Relaxed structures: AuSi3 on amorphous ZrO2

The learned potential PET-MAD made the oxide and the electrode by melting and quenching. DFT then relaxed the atoms toward forces of 0.1 eV/Å.

A periodic stack of oxide and electrode (Au21O84Si61Zr42), relaxed in r2SCAN:
208
Lattice="10.5 0 0 0 10.5 0 0 0 28.2001" pbc="T T T"
Zr 1.289 5.703 0.324
Zr 9.666 9.025 0.716
O 8.211 7.463 0.84
O 3.694 0.002 0.86
Zr 7.077 0.798 0.92
Zr 10.26 2.061 0.87
O 0.59 0.12 1.142
O 5.522 2.37 1.126
O 0.74 3.924 1.095
O 0.475 7.406 1.197
O 8.286 2.527 1.376
O 5.336 8.051 1.407
O 5.056 5.284 1.752
O 8.033 9.693 1.816
O 2.864 2.202 1.894
Zr 7.031 4.15 1.862
O 2.342 5.704 2.151
O 2.759 8.424 2.17
Zr 2.208 10.355 2.357
Zr 7.159 7.897 2.537
O 7.689 5.829 2.697
Zr 4.095 6.903 2.692
O 6.141 0.632 2.896
O 0.236 2.183 2.9
Zr 1.641 3.79 3.036
Zr 4.579 2.112 3.111
Zr 1.087 7.318 3.233
O 6.023 3.551 3.526
O 9.412 7.588 3.529
O 0.811 9.393 3.606
O 0.39 5.361 3.702
O 5.618 7.316 3.896
O 3.294 0.548 3.981
O 3.449 3.684 4.033
O 8.55 3.695 3.998
O 8.867 0.479 4.082
Zr 8.994 5.646 4.345
O 2.826 7.065 4.365
O 7.532 8.851 4.473
Zr 6.854 0.353 4.755
Zr 9.849 2.192 4.763
Zr 9.632 9.254 4.87
O 1.153 3.144 5.028
O 5.278 1.78 5.182
Zr 6.648 3.744 5.408
O 7.134 5.737 5.378
O 0.544 7.617 5.586
O 7.802 1.979 5.793
O 5.512 9.696 5.786
Zr 6.284 7.638 5.895
Zr 3.808 0.349 5.966
O 0.031 0.53 6.028
Zr 2.916 3.619 6.035
Zr 2.553 7.189 6.405
O 4.968 4.317 6.475
O 4.522 7.229 6.516
O 2.211 5.289 6.687
Si 10.002 6.953 6.845
O 3.017 1.861 6.901
Au 9.396 4.488 7.049
O 2.692 9.375 7.009
Si 8.41 2.318 7.436
Si 9.771 0.456 7.542
Au 8.568 8.835 7.659
Si 5.437 4.585 8.117
Si 6.407 2.462 8.602
Si 3.271 9.417 8.592
Au 6.85 6.517 8.674
Si 0.841 6.805 8.808
Si 5.109 0.488 8.857
Si 6.691 9.247 9.239
Au 3.24 7.083 9.421
Si 0.37 1.213 9.493
Si 3.638 4.677 9.645
Au 1.68 3.206 9.718
Si 10.437 4.872 9.682
Si 10.235 8.594 9.712
Si 8.203 5.194 10.314
Au 1.739 9.939 10.408
Si 5.235 7.818 10.528
Si 7.365 3.025 10.684
Au 3.756 1.376 10.79
Si 9.049 1.322 11.012
Si 4.944 3.474 11.242
Si 7.794 9.827 11.269
Si 4.157 9.592 11.681
Au 1.73 5.584 11.845
Si 9.378 8.078 11.779
Au 7.004 6.818 11.88
Au 9.489 5.645 12.572
Si 3.735 4.759 12.848
Si 6.092 10.227 12.902
Si 3.195 2.47 12.954
Si 10.008 1.013 13.136
Au 6.9 2.207 13.075
Si 0.328 9.343 13.125
Si 2.685 9.14 13.377
Si 7.853 4.304 13.863
Si 6.234 8.068 13.968
Si 1.14 2.312 14.09
Au 5.71 5.508 14.173
Si 1.099 6.232 14.246
Si 4.923 1.643 14.378
Si 10.377 4.243 14.529
Si 8.414 1.382 14.837
Si 3.135 5.342 15.135
Si 10.393 8.129 15.064
Au 3.934 7.967 15.213
Si 3.558 10.486 15.235
Si 8.092 7.97 15.43
Si 8.765 3.356 16.074
Si 1.88 1.433 16.163
Si 7.562 10.14 16.175
Si 6.713 4.582 16.293
Si 5.28 2.675 16.532
Si 3.085 3.49 16.694
Au 0.38 9.815 16.72
Au 10.453 5.028 16.97
Si 5.306 9.889 16.994
Au 4.668 6.109 17.053
Si 2.321 8.371 17.114
Si 8.228 6.294 17.176
Si 8.898 0.264 18.032
Si 1.305 6.605 18.23
Si 5.78 8.026 18.514
Au 1.136 1.178 18.599
Au 5.531 1.299 18.565
Si 2.549 3.707 18.976
Au 6.46 5.371 19.021
Si 9.027 2.396 19.061
Si 3.384 5.93 19.144
Si 0.197 4.08 19.244
Au 8.151 7.692 19.2
Au 3.022 9.678 19.263
Si 6.8 3.09 19.562
Si 7.101 10.013 19.561
Si 3.367 1.643 19.784
Si 10.463 7.711 19.821
Si 4.28 7.864 20.28
Si 0.443 10.087 20.282
Si 8.867 0.603 20.636
O 6.746 2.826 21.248
O 0.299 6.946 21.388
O 3.248 1.767 21.539
O 4.776 4.561 21.715
O 8.526 4.704 21.847
O 1.233 10.274 21.837
Zr 6.645 5.605 21.895
Zr 0.016 4.99 22.072
O 7.188 7.55 22.117
Zr 3.465 9.986 22.147
O 5.295 0.306 22.18
O 2 4.463 22.229
O 8.35 0.797 22.267
Zr 5.122 2.522 22.492
O 10.405 2.88 22.466
Zr 3.483 5.939 22.481
Zr 7.101 9.473 22.482
Zr 8.318 2.805 22.749
Zr 0.631 8.49 22.67
O 2.667 8.1 22.766
Zr 1.832 2.471 23.082
O 9.184 8.956 23.142
O 5.27 6.434 23.32
O 6.682 4.106 23.468
O 3.718 3.173 23.815
O 2.559 0.563 23.923
O 10.336 5.482 23.997
O 6.276 1.833 24.113
O 5.9 9.285 24.222
O 2.966 5.846 24.46
O 8.845 2.847 24.718
O 0.75 8.196 24.703
O 1.377 3.166 24.931
Zr 5.764 7.367 25.015
Zr 9.255 8.896 25.183
O 7.8 7.458 25.333
O 7.88 10.349 25.391
O 10.485 0.159 25.513
Zr 6.574 3.629 25.483
Zr 3.167 4.065 25.62
Zr 5.884 0.525 25.696
Zr 10.133 4.467 25.742
O 4.044 8.146 25.705
O 5.152 5.107 25.831
Zr 2.249 7.303 25.801
Zr 2.005 0.224 25.909
O 8.08 4.921 25.878
Zr 9.025 1.41 26.171
O 4.712 2.531 26.218
O 1.571 5.399 26.437
O 4.034 0.132 26.506
O 7.103 1.978 26.72
O 2.062 9.031 26.998
O 10.032 2.861 27.149
O 5.932 7.244 27.149
O 9.541 8.298 27.087
O 1.978 1.664 27.269
Zr 8.081 6.555 27.255
O 9.912 5.646 27.482
O 6.104 10.185 27.721
O 3.437 4.1 27.758
O 3.228 6.866 27.881
Zr 4.254 8.898 27.89
Zr 4.919 5.574 27.973
O 8.979 0.517 28.078
Zr 3.795 1.919 28.068
O 6.905 4.929 28.171

A periodic stack of oxide and electrode (Au21O84Si61Zr42), relaxed in r2SCAN:
208
Lattice="10.5 0 0 0 10.5 0 0 0 28.4024" pbc="T T T"
O 5.651 7.047 0.05
Zr 2.189 3.507 0.08
O 4.067 4.588 0.067
O 5.834 9.812 0.066
Zr 7.185 0.958 0.435
O 3.008 1.513 0.392
Zr 7.055 5.764 0.627
Zr 9.467 3.205 0.682
O 0.663 4.623 1.03
O 2.991 6.662 1.202
Zr 9.052 8.697 1.238
Zr 1.887 8.453 1.38
O 0.101 7.111 1.494
O 7.692 2.674 1.67
O 8.745 4.992 1.779
O 0.267 9.667 1.838
O 5.548 1.219 2.041
O 0.061 2.226 1.985
O 3.459 9.801 2.032
O 8.271 0.087 2.073
O 3.052 3.419 2.122
O 5.986 4.978 2.235
Zr 3.919 5.251 2.45
O 7.787 7.614 2.369
Zr 3.539 1.47 2.461
Zr 0.062 5.582 2.897
Zr 10.187 0.684 3.09
Zr 7.565 4.022 3.307
O 1.777 0.819 3.407
O 2.118 8.009 3.386
O 4.709 6.966 3.63
O 5.894 9.467 3.571
Zr 6.859 0.813 3.72
O 1.882 5.304 3.676
Zr 3.974 8.887 3.859
O 8.674 2.012 4.018
Zr 7.201 8.038 4.224
O 6.287 2.887 4.259
O 9.387 4.467 4.337
O 10.157 7.026 4.268
O 8.364 9.781 4.435
O 3.983 1.302 4.492
O 4.135 4.433 4.527
O 7.159 5.844 4.721
O 0.02 0.537 5.179
O 1.072 2.889 5.158
Zr 1.472 7.55 5.328
Zr 2.129 0.908 5.417
O 2.776 9.418 5.424
Zr 5.137 5.966 5.51
O 6.254 0.756 5.622
Zr 2.281 4.498 5.56
Zr 9.668 2.597 5.662
Zr 5.232 2.39 5.919
Zr 9.153 5.983 5.935
O 3.137 6.434 5.949
O 5.594 8.005 5.896
O 8.304 7.819 5.978
O 0.669 5.675 6.183
Zr 9.222 9.67 6.315
O 3.194 2.697 6.479
O 0.337 8.577 6.53
O 8.604 1.196 6.76
O 8.686 4.05 6.824
O 5.54 4.401 6.85
Si 5.774 7.897 7.603
Si 1.205 0.897 8.134
Si 7.753 1.402 8.223
Si 3.106 2.493 8.226
Si 5.38 5.309 8.317
Si 8.71 3.607 8.505
Au 7.499 9.291 8.642
Au 5.416 1.721 8.816
Au 0.663 3.35 8.759
Au 8.622 6.73 8.895
Au 3.085 4.948 9.072
Au 4.544 9.168 9.255
Si 0.178 5.562 9.53
Au 1.455 7.628 9.659
Si 2.261 9.952 9.678
Si 7.19 4.895 9.813
Si 9.07 0.425 9.954
Si 9.613 8.642 10.241
Si 0.763 1.259 10.54
Si 3.776 7.012 10.498
Si 3.953 0.901 10.603
Si 6.321 2.94 10.942
Au 6.219 7.515 10.937
Au 2.467 2.856 11.232
Si 8.036 1.515 11.751
Si 0.036 4.901 11.818
Au 1.047 9.629 11.903
Si 8.283 8.15 12.103
Au 4.675 4.054 12.34
Au 7.245 5.275 12.444
Si 9.638 2.911 12.699
Si 4.222 0.372 12.835
Si 2.179 4.746 12.818
Si 3.123 6.891 12.819
Si 5.809 9.126 12.758
Au 9.697 6.602 13.324
Si 7.633 10.424 13.434
Si 1.25 8.07 13.888
Si 5.008 2.255 14.002
Si 2.232 10.452 14.006
Si 0.689 1.783 14.137
Si 5.027 7.436 14.141
Si 8.283 3.876 14.427
Au 9.265 9.022 14.592
Si 1.621 3.806 14.891
Si 6.654 5.883 14.863
Au 7.156 1.846 15.079
Si 9.417 0.88 15.423
Si 3.742 3.216 15.717
Si 10.077 4.37 15.948
Au 6.878 9.806 16.113
Si 1.38 7.392 16.169
Si 7.879 7.452 16.172
Si 4.622 8.549 16.22
Si 3.008 10.27 16.257
Si 5.161 4.916 16.425
Si 9.87 6.459 16.959
Si 3.555 6.615 17.13
Si 1.22 9.373 17.346
Si 3.788 1.593 17.455
Si 6.212 1.269 17.559
Au 10.008 0.636 17.742
Si 10.204 3.045 17.884
Si 6.335 3.582 18.001
Au 6.219 8.183 18.228
Au 2.097 3.245 18.553
Si 8.431 3.948 19.124
Si 9.752 6.425 19.316
Si 4.421 3.62 19.387
Si 2.305 8.902 19.372
Si 2.995 6.613 19.452
Au 10.26 9.017 19.515
Si 7.841 9.102 19.747
Si 4.589 9.38 19.651
Si 1.159 5.091 19.782
Au 7.258 5.996 19.791
Si 6.907 0.885 19.947
Si 4.477 1.217 19.955
Si 4.874 5.632 20.595
Si 8.69 2.341 20.808
Si 2.288 0.364 20.89
Si 10.398 0.645 20.959
O 4.649 9.015 21.321
O 1.204 4.655 21.447
O 7.983 8.64 21.401
Zr 3.999 3.114 22.094
Zr 10.012 8.281 22.181
O 5.88 3.088 22.299
O 8.814 3.138 22.327
Zr 2.73 6.19 22.262
O 1.499 8.024 22.367
Zr 6.326 9.439 22.394
O 9.9 10.471 22.502
O 9.456 6.335 22.708
Zr 10.432 4.51 23.091
Zr 3.028 9.434 23.067
O 7.141 0.559 23.331
O 3.882 7.461 23.395
O 2.946 1.76 23.501
O 3.414 4.577 23.471
O 6.84 7.964 23.646
Zr 7.171 3.478 23.738
O 1.264 5.838 23.835
O 4.844 10.05 23.8
O 6.681 5.387 24.017
O 9.581 8.609 24.342
Zr 8.875 0.161 24.399
O 8.993 4.489 24.622
Zr 8.48 6.581 24.584
O 0.882 3.422 24.738
Zr 5.38 6.922 24.691
O 1.854 9.817 24.673
O 8.108 2.053 25.042
O 5.615 2.807 25.001
Zr 5.759 0.765 25.187
Zr 2.083 1.498 25.178
O 10.461 1.028 25.34
Zr 2.397 4.97 25.29
Zr 0.892 8.256 25.749
O 7.24 9.995 25.742
O 2.481 7.125 25.789
O 10.119 6.641 25.907
O 4.433 5.454 25.962
O 7.172 6.914 26.003
O 3.786 0.541 26.057
Zr 9.651 2.928 26.076
O 4.973 8.175 26.25
O 3.005 3.145 26.355
Zr 5.121 3.584 26.914
Zr 6.875 8.475 27.248
O 1.819 5.346 27.315
O 5.682 1.624 27.391
O 9.371 4.54 27.412
O 0.609 2.62 27.566
Zr 3.767 6.792 27.591
O 8.582 1.962 27.711
O 6.721 4.4 27.673
O 0.571 8.251 27.727
Zr 10.447 6.151 27.95
Zr 4.053 0.001 27.986
O 3.047 8.756 28.045
O 8.303 9.735 28.103
O 8.43 7.156 28.268

A periodic stack of oxide and electrode (Au21O84Si61Zr42), relaxed in r2SCAN:
208
Lattice="10.5 0 0 0 10.5 0 0 0 28.1283" pbc="T T T"
O 5.623 5.235 0.043
Zr 7.548 2.149 0.142
Zr 3.902 3.977 0.062
O 9.335 3.334 0.266
O 1.534 8.187 0.44
O 0.828 0.664 0.741
O 8.588 0.624 0.941
O 2.802 5.472 0.931
O 9.415 8.808 1.034
O 6.035 0.202 1.067
O 7.914 5.913 1.224
O 3.413 10.284 1.317
Zr 5.834 6.663 1.503
O 1.15 3.244 1.657
O 0.123 5.811 1.683
O 4.417 8.049 1.719
O 7.046 8.309 1.929
O 7.318 3.085 1.993
Zr 2.511 1.586 2.055
O 3.967 3.282 2.092
Zr 2.337 8.62 2.206
Zr 9.444 3.944 2.302
Zr 9.945 10.47 2.341
Zr 9.125 7.232 2.421
Zr 2.038 4.891 2.808
Zr 5.316 9.666 2.821
O 1.561 -0.001 3.035
Zr 5.703 2.398 3.062
O 0.22 8.472 3.145
O 9.782 2.038 3.16
O 2.329 6.859 3.204
O 5.707 5.988 3.317
O 4.165 0.937 3.359
O 8.62 5.367 3.541
O 6.635 0.68 3.61
O 0.347 4.348 3.957
O 3.572 8.98 4.03
O 9.019 10.056 4.117
O 2.221 2.311 4.161
O 6.169 8.832 4.588
O 3.05 5.017 4.66
O 8.64 7.502 4.651
O 5.508 3.294 4.751
Zr 2.589 0.138 4.907
Zr 6.558 6.812 4.866
Zr 0.175 2.436 5.003
Zr 2.761 7.15 5.228
O 0.662 6.773 5.337
Zr 10.33 8.792 5.342
Zr 7.423 10.302 5.311
O 0.618 0.529 5.45
Zr 9.529 5.559 5.422
Zr 3.508 3.373 5.675
O 1.853 8.919 5.831
O 9.132 3.523 5.875
O 7.423 5.45 6.022
O 4.805 6.838 6.04
O 7.206 1.528 6.143
O 3.668 1.234 6.274
O 1.488 3.444 6.343
Zr 7.022 3.452 6.425
O 8.968 9.738 6.712
O 4.955 3.803 7.12
Si 4.765 7.336 7.684
Si 4.074 0.955 7.931
Si 1.492 3.48 8.04
Au 5.59 9.572 8.148
Si 9.263 6.859 8.224
Si 2.453 6.805 8.271
Si 9.255 10.394 8.258
Si 4.021 3.381 8.503
Si 0.404 1.521 8.726
Si 0.586 5.423 8.922
Si 7.457 2.975 9.102
Au 6.935 6.994 9.124
Si 7.165 0.579 9.245
Si 2.348 0.306 9.379
Au 4.349 5.641 9.531
Si 10.095 8.66 9.584
Si 1.95 8.543 9.772
Si 9.517 2.648 10.388
Au 5.222 2.817 10.506
Si 6.97 4.879 10.501
Au 1.409 3.71 10.971
Au 9.539 5.227 10.967
Au 4.202 9.827 11.033
Si 5.53 7.769 11.147
Si 3.016 1.84 11.286
Si 6.242 0.716 11.529
Au 2.978 7.389 11.675
Si 9.616 9.271 11.807
Si 8.611 1.026 11.867
Au 5.073 5.509 12.427
Si 2.585 5.154 12.479
Si 8.968 7.112 12.57
Au 7.715 4.185 12.806
Au 5.232 2.719 13.195
Si 6.744 7.506 13.217
Si 2.444 0.737 13.332
Si 0.89 9.439 13.353
Si 6.263 9.869 13.564
Si 9 2.173 13.9
Si 1.748 7.251 13.976
Si 0.84 2.252 14.409
Au 1.328 4.657 14.549
Si 9.912 6.455 14.668
Si 4.213 10.438 14.699
Si 4.645 4.588 14.803
Si 7.936 0.186 15.108
Si 8.815 4.381 15.063
Au 4.087 7.276 15.089
Si 10.157 9.899 15.353
Si 4.97 1.998 15.468
Si 6.479 7.233 15.605
Si 6.7 4.902 15.959
Si 0.342 1.303 16.522
Au 3.272 3.4 16.498
Si 2.024 7.489 16.533
Au 7.062 1.888 16.609
Si 10.039 7.948 16.606
Si 7.682 8.868 16.782
Au 3.423 9.57 16.856
Au 9.694 3.588 17.24
Si 2.028 5.294 17.398
Si 2.459 1.282 17.466
Si 6.391 4.152 18.226
Au 9.213 1.133 18.441
Si 3.506 7.655 18.647
Au 4.314 5.388 18.716
Si 4.801 9.59 18.925
Si 0.404 4.849 19.017
Si 10.389 8.217 19.009
Si 6.955 8.891 19.067
Au 6.431 1.913 19.346
Si 8.468 4.326 19.305
Au 7.083 6.479 19.352
Si 1.619 1.153 19.688
Si 3.968 3.33 19.891
Si 3.964 0.945 20.045
Si 9.426 6.488 20.168
Si 1.839 7.818 20.22
Si 10.186 10.195 20.216
Si 7.782 0.142 20.353
Si 1.519 3.322 20.47
O 1.764 6.435 21.191
Si 8.99 3.154 21.317
O 2.216 8.965 21.418
O 4.633 3.713 21.465
O 4.516 0.702 21.645
Zr 4.324 8.99 21.78
Zr 3.311 5.286 21.948
O 4.526 6.976 22.086
O 7.584 3.204 22.256
O 9.647 4.428 22.379
Zr 5.761 2.207 22.465
Zr 7.998 8.786 22.542
Zr 0.171 6.278 22.73
O 7.329 6.808 22.814
O 6.019 9.244 22.841
O 1.594 1.009 22.922
Zr 0.744 9.586 22.919
Zr 0.627 2.81 23.033
O 1.624 4.715 23.281
O 9.337 10.441 23.348
O 9.761 8.013 23.431
O 1.702 7.618 23.598
O 4.275 2.269 23.869
O 3.969 5.282 23.869
Zr 5.783 6.29 23.95
O 3.671 9.685 23.873
O 6.238 4.079 24.124
Zr 8.318 4.3 24.071
O 6.747 1.237 24.21
O 9.386 2.621 24.395
O 9.801 5.716 24.516
Zr 2.804 0.941 24.682
O 7.634 8.992 24.719
Zr 5.697 9.651 24.936
O 1.16 9.936 24.911
O 1.721 2.654 24.988
O 4.83 7.731 25.005
Zr 8.792 0.685 25.117
Zr 2.565 4.558 25.18
Zr 2.639 8.171 25.223
O 7.432 5.974 25.352
Zr 5.746 2.613 25.594
Zr 9.072 7.493 25.597
O 4.629 0.837 25.792
O 4.175 3.84 26.152
O 2.624 6.348 26.207
O 0.631 7.823 26.266
O 10.393 1.202 26.508
O 7.47 3.508 26.493
O 9.24 9.486 26.516
O 7.37 0.781 26.698
O 2.761 9.881 26.651
O 5.662 9.323 27.031
O 1.558 4.276 27.101
O 9.674 5.934 27.107
Zr 0.678 9.761 27.189
O 7.65 7.55 27.255
Zr 7.729 5.424 27.391
Zr 4.49 0.316 27.806
O 5.463 2.351 27.832
Zr 0.69 2.552 27.762
Zr 1.085 6.296 27.762
O 2.86 2.078 28.071
Zr 7.604 9.431 28.091

A periodic stack of oxide and electrode (Au21O84Si61Zr42), relaxed in r2SCAN:
208
Lattice="10.5 0 0 0 10.5 0 0 0 27.9727" pbc="T T T"
O 6.339 4.051 -0.001
Zr 7.951 5.478 0.059
O 8.368 0.319 0.205
Zr 6.931 2.033 0.244
O 8.792 3.302 0.219
Zr 4.396 6.678 0.299
Zr 4.201 10.145 0.464
O 0.128 1.601 1.039
O 8.586 7.491 1.095
O 0.167 9.356 1.341
O 0.492 4.165 1.357
O 3.67 8.336 1.395
O 5.275 1.39 1.504
O 2.831 0.703 1.553
O 5.976 9.287 1.744
O 0.639 6.861 1.904
O 3.102 4.042 1.975
O 8.136 4.887 2.047
O 5.463 6.374 2.022
O 7.653 1.989 2.218
Zr 9.384 3.105 2.236
Zr 1.029 0.38 2.51
Zr 3.851 2.369 2.707
Zr 1.629 5.174 2.759
Zr 9.606 7.974 2.88
Zr 6.728 0.301 3.041
Zr 4.721 8.033 3.16
O 8.467 9.716 3.174
Zr 6.687 5.353 3.344
O 10.195 1.605 3.571
O 5.355 3.788 3.584
O 3.022 6.652 3.632
O 2.258 1.625 3.839
O 10.409 4.183 3.82
O 8.139 6.815 4.024
O 0.434 9.441 4.016
O 5.059 1.265 4.146
O 3.357 9.209 4.188
O 5.96 9.232 4.358
O 0.191 6.83 4.508
O 2.402 4.218 4.597
O 7.769 4.169 4.721
O 5.514 6.612 4.686
O 7.599 1.177 4.814
Zr 0.919 2.66 5.038
Zr 1.865 8.023 4.992
Zr 9.275 0.107 5.055
Zr 9.372 5.431 5.245
Zr 6.216 2.788 5.252
Zr 3.828 5.411 5.399
Zr 4.453 10.296 5.682
Zr 6.831 7.93 5.919
O 8.438 9.062 5.994
O 10.422 1.32 6.123
O 5.048 4.059 6.223
O 2.65 6.742 6.24
O 0.128 4.198 6.434
O 5.49 1.338 6.65
O 8.099 6.263 6.654
O 5.396 9.022 6.79
Au 2.024 9.841 7.202
Si 2.476 1.916 7.703
Si 0.837 3.796 7.936
Si 7.469 5.725 8.137
Si 5.974 1.728 8.188
Si 7.66 3.362 8.174
Si 5.299 6.593 8.334
Si 0.411 8.469 8.601
Au 2.988 4.846 8.72
Au 8.585 9.165 8.847
Si 9.662 2.575 8.979
Au 0.557 5.993 9.088
Si 4.179 2.755 9.191
Au 3.13 7.55 9.244
Si 6.65 10.441 9.444
Si 1.711 0.693 9.645
Si 8.891 6.787 9.605
Si 5.339 8.57 9.85
Si 9.905 0.44 9.88
Si 5.223 4.859 10.017
Si 7.284 3.564 10.602
Si 3.196 9.651 10.697
Si 1.271 8.211 10.827
Si 6.584 1.412 11.292
Si 4.253 2.072 11.45
Au 9.848 2.966 11.358
Au 1.949 4.655 11.413
Si 1.832 2.131 11.593
Si 8.406 7.472 11.793
Au 4.341 6.091 11.933
Si 9.493 9.715 11.911
Si 6.024 7.805 11.983
Au 8.016 4.678 12.684
Si 1.342 6.694 12.686
Si 7.727 0.376 13.036
Au 5.344 3.638 13.034
Si 3.163 9.521 13.069
Si 0.058 4.543 13.2
Si 0.826 10.035 13.509
Si 5.903 9.511 13.63
Si 3.332 7.31 13.776
Au 0.627 1.906 13.871
Si 3.373 2.62 13.949
Au 9.623 6.802 13.861
Si 8.879 1.432 14.762
Au 3.956 0.402 14.917
Si 6.657 4.594 14.855
Au 1.678 4.217 14.972
Si 10.428 8.694 15.202
Si 7.825 6.494 15.412
Si 6.336 8.278 15.549
Au 4.301 4.688 15.573
Si 7.459 2.764 16.001
Si 4.322 7.24 15.956
Si 9.211 10.279 16.411
Si 3.394 2.404 16.514
Si 0.912 2.252 16.628
Si 3.341 9.245 16.782
Si 1.189 5.576 16.862
Si 1.426 7.928 16.857
Au 5.7 1.321 17.075
Si 9.314 5.746 17.055
Si 7.093 9.802 17.143
Si 9.257 3.377 17.348
Au 5.019 5.889 17.938
Si 10.387 0.829 18.268
Si 2.095 4.504 18.82
Au 4.275 3.252 18.866
Si 9.148 6.937 19.097
Si 0.807 7.763 19.156
Au 3.705 9.911 19.188
Si 8.718 4.659 19.33
Au 7.625 8.684 19.324
Si 6.066 10.496 19.316
Si 6.431 4.601 19.354
Si 4.473 7.613 19.485
Si 1.284 10 19.575
Au 8.889 2.192 19.712
Si 6.391 2.28 19.949
Si 0.976 2.612 19.902
Si 3.129 1.565 20.103
Si 2.492 6.45 20.061
O 5.157 7.427 21.031
O 1.03 10.261 21.242
O 0.751 2.725 21.567
O 6.187 2.277 21.685
O 3.302 1.528 21.816
Zr 7.591 0.491 21.912
Zr 7.008 7.796 21.949
O 7.965 6.112 21.972
Zr 7.405 4.281 22.135
Zr 0.926 8.165 22.087
O 5.86 9.86 22.144
O 5.392 4.869 22.263
O 0.44 6.317 22.419
O 2.905 4.624 22.497
Zr 4.003 6.43 22.533
O 8.398 9.169 22.494
O 2.883 8.444 22.578
Zr 0.905 4.368 22.828
Zr 4.027 10.188 22.75
O 9.351 1.302 22.916
Zr 4.431 3.161 22.855
Zr 0.848 0.951 22.966
O 9.195 4.111 23.412
O 5.897 7.127 23.528
O 0.266 9.315 23.622
O 4.554 1.398 24.039
O 1.577 2.565 23.974
O 6.685 3.401 23.972
O 7.31 0.513 24.07
O 2.34 0.117 24.223
O 3.553 6.922 24.536
Zr 8.592 2.291 24.645
O 8.864 7.334 24.555
O 4.669 9.319 24.59
Zr 8.865 9.345 24.584
O 3.993 3.875 24.73
O 0.95 5.095 24.704
Zr 9.433 5.559 25.089
Zr 5.751 0.478 25.512
O 9.568 0.554 25.53
Zr 5.586 7.515 25.462
Zr 2.648 8.974 25.518
Zr 2.877 2.034 25.629
O 9.761 3.392 25.819
O 7.014 9.043 25.775
Zr 5.811 3.913 25.877
O 7.553 5.192 25.921
Zr 2.569 5.606 25.854
O 1.381 7.335 25.899
O 7.205 2.091 26.148
O 4.706 5.675 26.424
O 3.594 0.194 26.497
O 4.828 2.267 26.571
O 1.187 1.516 26.707
O 2.237 3.765 26.713
O 4.208 8.265 26.885
O 9.439 8.751 26.881
O 9.868 5.825 27.17
O 1.528 9.357 27.232
Zr 10.349 0.112 27.447
O 6.016 0.032 27.501
Zr 0.4 3.254 27.482
O 6.491 7.107 27.524
O 2.453 6.248 27.896
Zr 0.552 7.559 27.882
Zr 7.564 8.963 27.899
